Relaxed point defects in Sr2Sc2O5 (C2/m)

Each is one defect in a periodic cell, named by the atoms that it adds and removes. Nearby atoms may have rearranged, and its site needn't be the most stable one. Unless it was free, the lattice is the bulk crystal's, which may come from another functional.

V in place of one Sc atom (O40Sc15Sr16V, charge +2), loosely relaxed in r2SCAN:
72
Lattice="2.4216 8.2987 -5.5996 2.4216 -8.2987 -5.5996 -9.0639 0 -5.4594" pbc="T T T"
O -4.135 -0.001 -16.527
O -4.134 0 -13.483
Sr -1.334 0 -12.854
Sc -4.704 -4.131 -11.972
Sc -4.703 4.129 -11.97
V -4.567 -0.001 -11.835
O -4.546 -1.929 -11.618
O 1.15 -0.001 -11.587
O -4.545 1.929 -11.617
O -6.23 0 -11.315
O -0.903 -2.061 -11.12
O -0.904 2.059 -11.121
O -6.582 -4.09 -11.028
O -6.582 4.089 -11.029
O -3.009 -0.001 -10.855
O -2.999 -4.137 -10.789
O -2.998 4.137 -10.788
Sc -2.893 -6.247 -10.531
Sc -2.893 6.247 -10.531
Sc -2.857 -2.116 -10.409
Sc 2.881 0 -10.412
Sc -2.857 2.116 -10.407
Sr -6.053 -6.215 -9.439
Sr -6.062 -2.132 -9.357
Sr -0.375 0 -9.364
Sr -6.063 2.131 -9.358
Sr -6.053 6.215 -9.439
Sr -0.35 -4.104 -9.338
Sr -0.351 4.103 -9.339
O -3.687 -6.346 -8.734
O -3.706 -2.025 -8.659
O 1.928 0 -8.72
O -3.707 2.023 -8.658
O -3.688 6.346 -8.735
O 2.119 -4.086 -8.544
O 2.118 4.084 -8.547
O -6.976 -0.001 -8.432
O -6.188 -4.208 -8.08
O -6.189 4.207 -8.081
O -0.586 -6.116 -8
O -0.587 6.113 -8
O -0.572 -2.028 -7.937
O -0.572 2.027 -7.937
Sr 1.824 -6.151 -7.292
Sr -3.801 -4.168 -7.333
Sr 1.865 -2 -7.3
Sr 1.866 1.999 -7.3
Sr -3.802 4.168 -7.333
Sr 1.823 6.149 -7.292
Sr -3.623 0 -7.211
Sc -7.227 0 -6.425
Sc -1.311 -6.185 -6.209
Sc -1.311 6.183 -6.208
O -7.075 -2.098 -6.107
Sc -1.29 -2.038 -6.115
Sc -1.29 2.037 -6.115
O -7.075 2.097 -6.106
O -1.234 -4.122 -5.782
O -1.233 4.121 -5.78
O -1.318 -0.001 -5.696
O -3.329 -2.103 -5.55
O -3.329 2.102 -5.55
O -5.388 0 -5.473
O 0.469 -6.216 -5.122
O 0.469 6.214 -5.121
O 0.51 -2.012 -4.975
O 0.51 2.011 -4.975
Sc 0.526 -4.139 -4.715
Sc 0.527 4.138 -4.713
Sc 0.429 -0.001 -4.361
Sr -2.946 -0.001 -3.636
O -0.718 -0.001 -2.827

V in place of one Sc atom (O40Sc15Sr16V, atomic moments summing to 1.8 μB), loosely relaxed in r2SCAN:
72
Lattice="2.4216 8.2987 -5.5996 2.4216 -8.2987 -5.5996 -9.0639 0 -5.4594" pbc="T T T"
O -4.166 0 -16.55
O -3.922 -0.001 -13.496
Sr -1.458 -0.001 -12.841
Sc -4.694 -4.138 -11.936
Sc -4.694 4.138 -11.936
V -4.612 0 -11.772
O 1.126 -0.001 -11.66
O -4.646 -6.227 -11.615
O -4.607 -2.087 -11.588
O -4.607 2.087 -11.587
O -4.646 6.227 -11.616
O -6.448 -0.001 -11.156
O -0.904 -2.082 -11.131
O -0.904 2.081 -11.131
O -6.623 -4.15 -11.039
O -6.622 4.149 -11.039
O -2.947 -4.169 -10.776
O -2.947 4.169 -10.776
O -2.953 0 -10.705
Sc -2.878 -6.248 -10.486
Sc 2.867 -0.001 -10.476
Sc -2.878 6.247 -10.486
Sc -2.909 -2.094 -10.433
Sc -2.909 2.093 -10.433
Sr -0.342 -4.049 -9.358
Sr -6.071 -2.117 -9.41
Sr -0.391 0.001 -9.409
Sr -6.072 2.116 -9.41
Sr -0.343 4.047 -9.358
Sr -6.071 -6.268 -9.34
Sr -6.071 6.268 -9.341
O 1.951 -0.001 -8.764
O -3.659 -6.312 -8.683
O -3.729 -2.056 -8.655
O -3.729 2.055 -8.655
O -3.66 6.311 -8.684
O 2.103 -4.034 -8.569
O 2.104 4.033 -8.57
O -6.928 -0.001 -8.353
O -0.549 -6.105 -8.065
O -6.201 -4.163 -8.071
O -6.202 4.163 -8.071
O -0.548 6.103 -8.065
O -0.55 -2.002 -7.939
O -0.55 2.002 -7.938
Sr 1.855 -6.138 -7.325
Sr -3.825 -4.141 -7.313
Sr 1.917 -1.942 -7.26
Sr -3.661 0 -7.262
Sr 1.918 1.94 -7.261
Sr -3.825 4.14 -7.313
Sr 1.855 6.136 -7.324
Sc -7.213 0 -6.375
Sc -1.341 -6.19 -6.291
Sc -1.341 6.189 -6.291
Sc -1.278 -2.033 -6.122
Sc -1.278 2.033 -6.122
O -1.248 -4.129 -5.833
O -1.247 4.128 -5.833
O -1.257 -0.001 -5.714
O -3.311 -2.063 -5.576
O -3.312 2.063 -5.577
O -5.358 0 -5.422
O 0.425 -6.233 -5.2
O 0.425 6.232 -5.199
O 0.48 -2.055 -4.945
O 0.48 2.054 -4.945
Sc 0.513 -4.174 -4.741
Sc 0.513 4.173 -4.741
Sc 0.538 -0.001 -4.418
Sr -2.873 0 -3.676
O -0.645 -0.001 -2.869

V in place of one Sc atom (O40Sc15Sr16V, charge -2, atomic moments summing to 3.1 μB), loosely relaxed in r2SCAN:
72
Lattice="2.4216 8.2987 -5.5996 2.4216 -8.2987 -5.5996 -9.0639 0 -5.4594" pbc="T T T"
O -4.22 -0.001 -16.579
O -3.691 -0.001 -13.503
Sr -1.446 -0.001 -12.827
Sc -4.683 -4.155 -11.835
Sc -4.683 4.154 -11.836
V -4.715 0 -11.67
O 1.103 -0.001 -11.735
O -4.664 -2.112 -11.582
O -4.662 2.111 -11.583
O -4.638 -6.236 -11.414
O -4.637 6.236 -11.415
O -0.873 -2.132 -11.127
O -0.873 2.131 -11.126
O -2.919 -4.154 -10.718
O -2.687 0 -10.652
O -2.919 4.153 -10.721
Sc 2.837 -0.001 -10.548
Sc -2.922 -2.018 -10.427
Sc -2.921 2.017 -10.427
Sc -2.856 -6.207 -10.338
Sc -2.856 6.207 -10.339
Sr -0.373 -0.001 -9.451
Sr -0.343 -4.042 -9.412
Sr -6.078 -2.017 -9.405
Sr -6.078 2.017 -9.405
Sr -0.344 4.04 -9.411
Sr -6.104 -6.285 -9.21
Sr -6.104 6.283 -9.212
O 1.991 -0.001 -8.813
O 2.061 -4.056 -8.652
O 2.062 4.055 -8.651
O -3.693 -2.083 -8.626
O -3.691 2.082 -8.627
O -3.63 -6.193 -8.541
O -3.629 6.191 -8.541
O -0.503 -6.153 -8.152
O -0.501 6.152 -8.153
O -6.262 -4.088 -8.013
O -0.502 -2.015 -8.019
O -6.349 0 -7.971
O -0.5 2.013 -8.02
O -6.262 4.087 -8.012
Sr 1.885 -6.158 -7.343
Sr -3.887 -4.098 -7.257
Sr 1.958 -1.945 -7.29
Sr -3.902 0 -7.321
Sr 1.957 1.943 -7.29
Sr -3.888 4.096 -7.256
Sr 1.885 6.157 -7.343
Sc -1.384 -6.195 -6.398
Sc -1.384 6.194 -6.398
Sc -1.339 -2.056 -6.264
Sc -1.339 2.055 -6.264
Sc -7.12 0 -6.177
O -1.289 -4.134 -5.97
O -1.289 4.133 -5.972
O -1.307 0 -5.849
O 2.403 -4.166 -5.606
O -3.336 -2.061 -5.58
O 2.343 -0.001 -5.565
O -3.336 2.061 -5.579
O 2.404 4.165 -5.605
O 0.366 -6.229 -5.28
O 0.366 6.228 -5.28
O 0.393 -2.084 -5.077
O -5.341 0 -5.077
O 0.393 2.082 -5.078
Sc 0.467 -4.169 -4.826
Sc 0.467 4.168 -4.827
Sc 0.448 0 -4.732
Sr -2.795 0 -3.778
O -0.431 0 -2.96

V in place of one Sc atom (O40Sc15Sr16V, charge -1, atomic moments summing to 2.6 μB), loosely relaxed in r2SCAN:
72
Lattice="2.4216 8.2987 -5.5996 2.4216 -8.2987 -5.5996 -9.0639 0 -5.4594" pbc="T T T"
O -4.176 -0.001 -16.562
O -3.751 0 -13.486
Sr -1.451 -0.001 -12.837
Sc -4.7 -4.137 -11.912
Sc -4.7 4.137 -11.912
V -4.688 0 -11.683
O 1.125 -0.001 -11.66
O -4.646 -6.232 -11.592
O -4.658 -2.1 -11.579
O -4.658 2.099 -11.579
O -4.645 6.231 -11.594
O -0.881 -2.137 -11.141
O -6.61 -0.001 -11.11
O -0.881 2.135 -11.141
O -6.639 -4.154 -11.043
O -6.638 4.153 -11.042
O -2.943 -4.162 -10.782
O -2.943 4.162 -10.783
O -2.755 0 -10.688
Sc -2.874 -6.233 -10.48
Sc -2.924 -2.045 -10.455
Sc 2.864 0 -10.49
Sc -2.924 2.045 -10.456
Sc -2.874 6.233 -10.481
Sr -0.346 -4.044 -9.375
Sr -6.076 -2.1 -9.413
Sr -0.388 0 -9.434
Sr -6.076 2.1 -9.414
Sr -0.347 4.043 -9.375
Sr -6.07 -6.31 -9.284
Sr -6.07 6.309 -9.285
O 1.982 -0.001 -8.765
O -3.629 -6.277 -8.675
O -3.723 -2.058 -8.658
O -3.723 2.058 -8.658
O -3.63 6.276 -8.675
O 2.087 -4.03 -8.576
O 2.089 4.029 -8.576
O -6.938 0 -8.315
O -0.537 -6.111 -8.082
O -6.219 -4.158 -8.061
O -6.221 4.157 -8.061
O -0.536 6.109 -8.081
O -0.544 -2.001 -7.95
O -0.543 2 -7.95
Sr 1.862 -6.145 -7.331
Sr -3.839 -4.14 -7.314
Sr 1.913 -1.938 -7.254
Sr -3.672 0 -7.287
Sr 1.913 1.937 -7.254
Sr -3.84 4.139 -7.315
Sr 1.862 6.143 -7.33
Sc -1.343 -6.185 -6.311
Sc -7.205 0 -6.344
Sc -1.343 6.184 -6.31
Sc -1.28 -2.036 -6.137
Sc -1.28 2.035 -6.137
O -1.238 -4.127 -5.859
O -1.238 4.126 -5.858
O -1.26 -0.001 -5.74
O -3.308 -2.068 -5.579
O -3.308 2.068 -5.58
O -5.344 0 -5.401
O 0.418 -6.235 -5.211
O 0.418 6.234 -5.21
O 0.452 -2.069 -4.943
O 0.453 2.067 -4.942
Sc 0.511 -4.18 -4.744
Sc 0.511 4.179 -4.743
Sc 0.548 -0.001 -4.452
Sr -2.866 -0.001 -3.699
O -0.651 -0.001 -2.886

V in place of one Sc atom (O40Sc15Sr16V, charge +1, atomic moments summing to 0.9 μB), loosely relaxed in r2SCAN:
72
Lattice="2.4216 8.2987 -5.5996 2.4216 -8.2987 -5.5996 -9.0639 0 -5.4594" pbc="T T T"
O -4.156 0 -16.547
O -3.986 0 -13.495
Sr -1.388 0 -12.845
Sc -4.707 -4.129 -11.975
Sc -4.706 4.128 -11.974
V -4.601 -0.001 -11.859
O -4.591 -2.017 -11.638
O 1.14 -0.001 -11.587
O -4.591 2.016 -11.637
O -6.289 0 -11.206
O -0.904 -2.081 -11.128
O -0.904 2.079 -11.129
O -6.604 -4.124 -11.027
O -6.604 4.123 -11.028
O -2.983 -4.151 -10.8
O -2.983 -0.001 -10.818
O -2.983 4.15 -10.8
Sc -2.892 -6.241 -10.523
Sc -2.892 6.24 -10.522
Sc -2.893 -2.096 -10.443
Sc 2.875 0 -10.418
Sc -2.893 2.095 -10.442
Sr -6.06 -6.228 -9.4
Sr -6.058 -2.109 -9.399
Sr -0.38 0 -9.373
Sr -6.058 2.108 -9.399
Sr -6.06 6.228 -9.4
Sr -0.347 -4.084 -9.34
Sr -0.348 4.082 -9.341
O -3.677 -6.33 -8.722
O -3.708 -2.03 -8.668
O 1.952 0 -8.707
O -3.708 2.029 -8.668
O -3.677 6.33 -8.722
O 2.125 -4.071 -8.536
O 2.123 4.07 -8.538
O -6.977 0 -8.394
O -6.187 -4.173 -8.09
O -6.188 4.172 -8.091
O -0.579 -6.115 -8.015
O -0.579 6.113 -8.015
O -0.556 -2.021 -7.931
O -0.556 2.021 -7.931
Sr 1.829 -6.155 -7.296
Sr -3.813 -4.153 -7.334
Sr 1.89 -1.982 -7.265
Sr 1.891 1.982 -7.266
Sr -3.813 4.151 -7.334
Sr 1.829 6.153 -7.295
Sr -3.624 0 -7.235
Sc -7.22 -0.001 -6.4
Sc -1.324 -6.186 -6.227
Sc -1.324 6.185 -6.226
O -7.078 -2.085 -6.069
Sc -1.281 -2.039 -6.113
Sc -1.28 2.039 -6.113
O -7.079 2.084 -6.068
O -1.234 -4.126 -5.788
O -1.234 4.125 -5.787
O -1.298 0 -5.709
O -3.32 -2.093 -5.558
O -3.32 2.092 -5.559
O -5.368 0 -5.459
O 0.451 -6.224 -5.133
O 0.451 6.223 -5.132
O 0.5 -2.027 -4.96
O 0.501 2.026 -4.96
Sc 0.526 -4.152 -4.712
Sc 0.526 4.151 -4.711
Sc 0.47 -0.001 -4.379
Sr -2.931 -0.001 -3.657
O -0.708 -0.001 -2.858

Co in place of one Sc atom (CoO40Sc15Sr16, atomic moments summing to 3.8 μB), relaxed in r2SCAN:
72
Lattice="2.4216 8.2987 -5.5996 2.4216 -8.2987 -5.5996 -9.0639 0 -5.4594" pbc="T T T"
O -4.194 0 -16.539
O -3.967 -0.001 -13.446
Sr -1.479 -0.001 -12.81
Sc -4.682 -4.156 -11.873
Sc -4.682 4.155 -11.873
Co -4.683 -0.001 -11.815
O 1.103 -0.001 -11.669
O -4.628 -6.23 -11.504
O -4.651 -2.09 -11.544
O -4.651 2.089 -11.544
O -4.628 6.229 -11.504
O -0.906 -2.076 -11.125
O -6.496 0 -11.111
O -0.907 2.074 -11.125
O -6.635 -4.192 -11.042
O -6.635 4.191 -11.042
O -2.932 -4.16 -10.735
O -2.955 0 -10.722
O -2.932 4.159 -10.736
Sc 2.849 0 -10.492
Sc -2.865 -6.233 -10.375
Sc -2.912 -2.062 -10.422
Sc -2.912 2.061 -10.421
Sc -2.865 6.232 -10.375
Sr -0.346 -4.059 -9.387
Sr -6.067 -2.099 -9.384
Sr -0.379 0 -9.415
Sr -6.067 2.099 -9.385
Sr -0.346 4.057 -9.387
Sr -6.097 -6.229 -9.33
Sr -6.096 6.228 -9.331
O 1.987 -0.001 -8.751
O -3.701 -6.258 -8.592
O 2.079 -4.076 -8.628
O -3.7 -2.07 -8.637
O -3.7 2.07 -8.637
O 2.08 4.075 -8.628
O -3.7 6.257 -8.592
O -0.535 -6.156 -8.11
O -6.407 -0.001 -8.109
O -0.534 6.154 -8.11
O -6.238 -4.142 -8.029
O -0.511 -2.02 -7.994
O -0.511 2.019 -7.994
O -6.239 4.141 -8.029
Sr 1.865 -6.158 -7.334
Sr -3.855 -4.12 -7.272
Sr 1.938 -1.987 -7.301
Sr -3.895 0 -7.296
Sr 1.939 1.985 -7.302
Sr -3.855 4.119 -7.272
Sr 1.865 6.157 -7.334
Sc -1.369 -6.204 -6.341
Sc -7.144 -0.001 -6.278
Sc -1.369 6.203 -6.341
Sc -1.313 -2.043 -6.22
Sc -1.313 2.042 -6.22
O -1.284 -4.131 -5.917
O -1.283 4.13 -5.918
O -1.215 -0.001 -5.782
O -3.322 -2.042 -5.57
O -3.322 2.041 -5.57
O 0.384 -6.23 -5.231
O -5.369 0 -5.183
O 0.384 6.229 -5.23
O 0.469 -2.064 -5.068
O 0.47 2.063 -5.068
Sc 0.477 -4.166 -4.805
Sc 0.477 4.165 -4.805
Sc 0.529 -0.001 -4.653
Sr -2.787 0 -3.759
O -0.41 0 -2.945

Co in place of one Sc atom (CoO40Sc15Sr16, charge +2), loosely relaxed in r2SCAN:
72
Lattice="2.4216 8.2987 -5.5996 2.4216 -8.2987 -5.5996 -9.0639 0 -5.4594" pbc="T T T"
O -4.185 -0.002 -16.531
O -4.666 0.005 -13.771
Sr -1.132 0 -12.89
Sc -4.766 -4.175 -12.221
Sc -4.77 4.159 -12.203
Co -4.646 -0.006 -12.063
O -4.609 -1.96 -11.943
O -4.613 1.959 -11.927
Sc 1.126 -2.118 -11.628
Sc 1.124 2.108 -11.628
O 1.193 -0.004 -11.444
O -6.177 -0.009 -11.314
O -3.063 -0.004 -11.279
O -0.922 -2.022 -11.118
O -0.923 2.018 -11.121
O -6.635 4.101 -10.965
O -6.622 -4.103 -10.941
O -3.017 -4.137 -10.823
O -3.021 4.133 -10.8
Sc -2.939 -2.102 -10.67
Sc -2.939 2.094 -10.667
O 2.878 -2.091 -10.511
O 2.877 2.085 -10.513
Sc 2.903 -0.005 -10.157
Sr -6.046 -6.136 -9.354
Sr -0.628 -4.151 -9.4
Sr -5.999 -2.109 -9.422
Sr -5.992 2.086 -9.446
Sr -0.644 4.145 -9.399
Sr -6.044 6.144 -9.36
Sr -0.547 -0.006 -9.221
O -3.64 -6.374 -8.806
O -3.597 -1.89 -8.848
O -3.588 1.869 -8.846
O -3.638 6.38 -8.804
O 1.69 -0.004 -8.596
O -6.987 -0.008 -8.483
O 2.756 -4.174 -8.254
O 2.79 4.166 -8.267
O -5.858 -4.091 -8.056
O -5.882 4.077 -8.09
O -0.62 -6.061 -7.852
O -0.567 2.185 -7.853
O -0.616 6.054 -7.854
O -0.576 -2.193 -7.849
Sr -3.641 -4.108 -7.435
Sr -3.66 4.093 -7.442
Sr 1.886 -2.042 -7.286
Sr 1.893 2.036 -7.291
Sr 1.774 -6.192 -7.162
Sr -3.601 -0.005 -7.228
Sr 1.777 6.181 -7.164
Sc -7.283 -0.004 -6.47
O -7.154 -2.093 -6.162
O -7.164 2.084 -6.154
Sc -1.276 -2.067 -6.033
Sc -1.274 2.061 -6.038
O -1.333 -0.004 -5.707
O -3.359 -2.101 -5.561
O -5.432 -0.002 -5.592
O -3.355 2.092 -5.558
O -1.283 -4.128 -5.499
O -1.275 4.119 -5.503
Sc -5.392 -2.061 -5.04
Sc -5.391 2.057 -5.045
O 0.52 -1.997 -4.944
O 0.521 1.986 -4.943
Sc 0.589 -4.11 -4.623
Sc 0.592 4.1 -4.609
Sc 0.414 -0.005 -4.312
Sr -2.99 -0.003 -3.607
O -0.769 -0.005 -2.8

Co in place of one Sc atom (CoO40Sc15Sr16, charge -2, atomic moments summing to 2 μB), loosely relaxed in r2SCAN:
72
Lattice="2.4216 8.2987 -5.5996 2.4216 -8.2987 -5.5996 -9.0639 0 -5.4594" pbc="T T T"
O -4.182 0.001 -16.535
O -3.654 -0.003 -13.459
Sr -1.462 -0.003 -12.738
Co -4.855 -0.007 -11.933
O 1.105 -0.001 -11.856
Sc -4.668 -4.157 -11.788
Sc -4.666 4.158 -11.788
O -4.668 -2.135 -11.484
O -4.667 2.138 -11.483
O -4.604 -6.24 -11.402
O -4.605 6.241 -11.405
O -0.898 -2.077 -11.141
O -0.899 2.076 -11.138
O -2.888 -4.156 -10.689
O -2.888 4.158 -10.689
Sc 2.852 0 -10.641
Sc -2.956 -1.983 -10.382
Sc -2.957 1.984 -10.382
Sc -2.816 -6.22 -10.328
Sc -2.818 6.221 -10.33
O -2.669 0.001 -10.136
Sr -0.318 0.002 -9.451
Sr -0.353 -3.977 -9.428
Sr -6.114 -2.078 -9.384
Sr -6.114 2.079 -9.383
Sr -0.352 3.976 -9.426
Sr -6.073 -6.313 -9.216
Sr -6.077 6.312 -9.218
O 2.073 -0.001 -8.869
O 2.048 -3.977 -8.69
O 2.053 3.975 -8.691
O -3.801 -2.159 -8.624
O -3.802 2.159 -8.625
O -3.559 -6.231 -8.504
O -3.57 6.229 -8.51
O -0.489 -6.116 -8.23
O -0.492 6.113 -8.227
O -6.3 -4.134 -7.988
O -0.498 -1.987 -7.99
O -6.332 0.002 -8.009
O -0.493 1.987 -7.984
O -6.304 4.134 -7.989
Sr 1.882 -6.106 -7.415
Sr -3.831 0.002 -7.433
Sr 1.882 6.103 -7.414
Sr 1.974 -1.926 -7.277
Sr 1.98 1.922 -7.275
Sr -3.904 -4.116 -7.236
Sr -3.904 4.117 -7.239
Sc -1.411 -6.204 -6.497
Sc -1.407 6.201 -6.491
Sc -1.331 -2.057 -6.232
Sc -7.084 0 -6.194
Sc -1.327 2.056 -6.227
O -1.319 -4.148 -6.005
O -1.315 4.146 -6
O -1.27 -0.001 -5.816
O 2.394 -4.192 -5.612
O -3.322 -2.051 -5.609
O 2.309 -0.003 -5.567
O -3.322 2.052 -5.614
O 2.395 4.191 -5.61
O 0.346 -6.243 -5.389
O 0.35 6.242 -5.386
O -5.308 0.001 -5.104
O 0.373 -2.109 -5.016
O 0.375 2.106 -5.007
Sc 0.442 -4.216 -4.867
Sc 0.445 4.214 -4.862
Sc 0.458 -0.002 -4.691
Sr -2.788 -0.002 -3.776
O -0.419 -0.003 -2.917

Co in place of one Sc atom (CoO40Sc15Sr16, charge -4), loosely relaxed in r2SCAN:
72
Lattice="2.4216 8.2987 -5.5996 2.4216 -8.2987 -5.5996 -9.0639 0 -5.4594" pbc="T T T"
O -3.173 -0.003 -14.636
Sr -1.665 -0.002 -12.835
O -4.387 -2.233 -12.022
O -4.369 2.236 -12.044
O 0.93 -0.001 -11.849
Sc -4.671 -4.228 -11.717
Sc -4.671 4.228 -11.72
O -1.01 -2.103 -11.024
O -1.011 2.101 -11.024
O -4.718 -6.202 -10.943
O -4.723 6.202 -10.941
Sc 2.75 0 -10.748
Co -4.785 0 -10.631
O -2.867 -0.002 -10.622
O -3.009 -4.147 -10.492
O -3.013 4.145 -10.49
Sc -3.012 -2.01 -10.348
Sc -3.015 2.006 -10.35
Sc -2.811 -6.211 -10.102
Sc -2.814 6.209 -10.105
Sr -0.377 0 -9.503
Sr -0.302 -3.969 -9.434
Sr -0.305 3.966 -9.429
Sr -6.421 -6.027 -9.059
Sr -6.565 -1.78 -9.136
Sr -6.573 1.783 -9.133
Sr -6.429 6.026 -9.064
O 2.288 -4.073 -8.813
O 2.428 -0.002 -8.827
O 2.29 4.069 -8.809
O -0.351 -6.185 -8.28
O -2.847 -2.111 -8.305
O -2.843 2.109 -8.306
O -0.344 6.184 -8.279
O -3.155 -6.135 -8.146
O -0.053 -1.982 -8.1
O -0.05 1.977 -8.098
O -3.148 6.134 -8.147
O -6.176 -3.729 -7.854
O -6.177 3.737 -7.854
Sr 1.892 -6.262 -7.464
Sr 1.899 6.265 -7.468
O -6.547 0 -7.436
Sr 2.162 -1.941 -7.265
Sr -4.043 -0.001 -7.287
Sr 2.165 1.936 -7.262
Sr -3.931 -4.04 -7.102
Sr -3.928 4.039 -7.108
Sc -1.561 -6.214 -6.692
Sc -1.469 -2.061 -6.726
Sc -1.468 2.057 -6.727
Sc -1.558 6.212 -6.694
O -1.505 -0.002 -6.267
O -1.443 -4.131 -6.224
O -1.439 4.13 -6.228
O 2.363 -4.113 -5.621
O -3.476 -2.065 -5.571
O -3.474 2.063 -5.573
O 2.366 4.103 -5.62
O 0.248 -6.21 -5.466
Sc -7.322 0 -5.484
O 2.322 0.002 -5.456
O 0.255 6.208 -5.466
O 0.276 -2.073 -5.332
O 0.272 2.071 -5.331
Sc 0.261 -0.001 -5.166
Sc 0.348 -4.136 -5.102
Sc 0.35 4.133 -5.105
O -5.281 0 -4.681
Sr -2.765 -0.002 -3.986
O -0.341 0.002 -3.347
O -0.285 0.001 -0.444

Co in place of one Sc atom (CoO40Sc15Sr16, charge -3, atomic moments summing to 1.3 μB), loosely relaxed in r2SCAN:
72
Lattice="2.4216 8.2987 -5.5996 2.4216 -8.2987 -5.5996 -9.0639 0 -5.4594" pbc="T T T"
O -4.813 0.016 -13.999
Sr -1.147 0.001 -12.933
Co -3.844 0.011 -12.449
Sc -4.809 -4.187 -12.029
Sc -4.748 4.204 -11.954
O -4.795 -2.234 -11.605
O 1.126 -0.003 -11.633
O -4.778 2.243 -11.59
O -4.636 -6.247 -11.525
O -4.629 6.256 -11.48
O -0.844 -2.158 -11.122
O -0.836 2.15 -11.117
O -6.646 -4.285 -10.929
O -2.958 -4.158 -10.929
O -2.722 -0.003 -10.92
O -2.925 4.168 -10.849
Sc -2.968 -2.041 -10.695
Sc -2.961 2.03 -10.684
O 2.836 -2.039 -10.592
Sc -2.864 -6.157 -10.459
Sc -2.856 6.189 -10.432
Sc 2.941 0.022 -10.151
Sr -6.033 -1.995 -9.479
Sr -6.03 1.951 -9.477
Sr -0.629 0.034 -9.363
Sr -0.322 4.056 -9.356
Sr -6.049 -6.209 -9.259
Sr -0.315 -4.032 -9.297
Sr -6.059 6.264 -9.276
O -3.616 -1.989 -8.8
O -3.634 1.965 -8.803
O 1.566 0.072 -8.743
O -3.586 -6.145 -8.649
O -3.613 6.18 -8.644
O 2.16 4.091 -8.502
O 2.235 -4.073 -8.367
O -6.23 4.056 -8.154
O -6.176 -4.035 -8.062
O -0.505 -6.169 -8.041
O -6.209 -0.018 -7.995
O -0.537 6.132 -7.997
O -0.513 -2.048 -7.941
O -0.553 2.137 -7.898
Sr -3.856 4.065 -7.372
Sr -3.825 -4.059 -7.332
Sr 2.027 -1.76 -7.282
Sr -3.807 0.002 -7.302
Sr 1.852 -6.263 -7.208
Sr 1.99 1.885 -7.247
Sr 1.834 6.213 -7.199
Sc -1.305 -6.23 -6.225
Sc -1.283 -2.082 -6.176
Sc -7.086 0.001 -6.242
Sc -1.304 6.217 -6.168
Sc -1.292 2.127 -6.12
O -1.228 -4.144 -5.847
O -1.317 0.016 -5.812
O -1.204 4.162 -5.697
O -3.305 -2.078 -5.584
O -3.322 2.11 -5.615
O 2.388 4.272 -5.559
O -9.016 0.002 -5.494
O 2.193 0.016 -5.499
O 0.406 -6.242 -5.079
O -5.311 0.011 -5.097
O 0.404 -2.091 -4.99
O 0.401 2.101 -4.905
Sc 0.529 -4.159 -4.703
Sc 0.404 0.001 -4.668
Sc 0.572 4.169 -4.596
Sr -2.822 -0.02 -3.697
O -0.496 -0.03 -2.91

Co in place of one Sc atom (CoO40Sc15Sr16, charge -1, atomic moments summing to 2.9 μB), loosely relaxed in r2SCAN:
72
Lattice="2.4216 8.2987 -5.5996 2.4216 -8.2987 -5.5996 -9.0639 0 -5.4594" pbc="T T T"
O -4.221 -0.001 -16.611
O -3.883 -0.002 -13.5
Sr -1.53 -0.002 -12.808
Sc -4.677 -4.181 -11.836
Sc -4.677 4.181 -11.837
Co -4.657 0.003 -11.741
O 1.089 -0.001 -11.659
O -4.637 -2.167 -11.511
O -4.638 2.167 -11.51
O -4.619 -6.249 -11.437
O -4.619 6.248 -11.438
O -0.91 -2.095 -11.131
O -6.606 -0.001 -11.063
O -0.911 2.094 -11.131
O -2.906 -4.18 -10.705
O -2.907 4.179 -10.706
O -2.91 0 -10.621
Sc 2.841 0 -10.492
Sc -2.926 -2.066 -10.409
Sc -2.926 2.065 -10.408
Sc -2.849 -6.234 -10.329
Sc -2.849 6.232 -10.33
Sr -0.342 -4.076 -9.401
Sr -6.078 -2.073 -9.384
Sr -0.388 0 -9.435
Sr -6.08 2.073 -9.381
Sr -0.341 4.076 -9.401
Sr -6.101 -6.257 -9.267
Sr -6.1 6.254 -9.267
O 1.989 0 -8.754
O 2.07 -4.086 -8.655
O 2.071 4.085 -8.655
O -3.71 -2.092 -8.614
O -3.711 2.092 -8.615
O -3.676 -6.241 -8.546
O -3.674 6.238 -8.547
O -0.523 -6.186 -8.131
O -0.523 6.185 -8.13
O -6.263 -4.111 -8.015
O -0.494 -2.034 -8.038
O -6.302 0 -8.024
O -0.495 2.033 -8.038
O -6.264 4.11 -8.015
Sr 1.873 -6.181 -7.339
Sr -3.88 -4.118 -7.257
Sr 1.964 -1.979 -7.306
Sr -3.877 0 -7.3
Sr 1.962 1.979 -7.306
Sr -3.881 4.117 -7.256
Sr 1.872 6.18 -7.339
Sc -1.388 -6.216 -6.369
Sc -1.388 6.215 -6.368
Sc -1.323 -2.063 -6.277
Sc -1.323 2.062 -6.276
Sc -7.103 0 -6.231
O -1.299 -4.143 -5.961
O -1.299 4.142 -5.961
O -1.248 -0.001 -5.889
O 2.408 -4.195 -5.604
O -3.311 -2.057 -5.563
O -3.311 2.056 -5.564
O 2.408 4.194 -5.604
O 0.366 -6.233 -5.247
O 0.366 6.232 -5.246
O 0.426 -2.08 -5.123
O -5.327 -0.001 -5.12
O 0.426 2.079 -5.122
Sc 0.463 -4.17 -4.836
Sc 0.502 -0.001 -4.762
Sc 0.463 4.169 -4.836
Sr -2.757 -0.001 -3.809
O -0.373 -0.001 -3.003
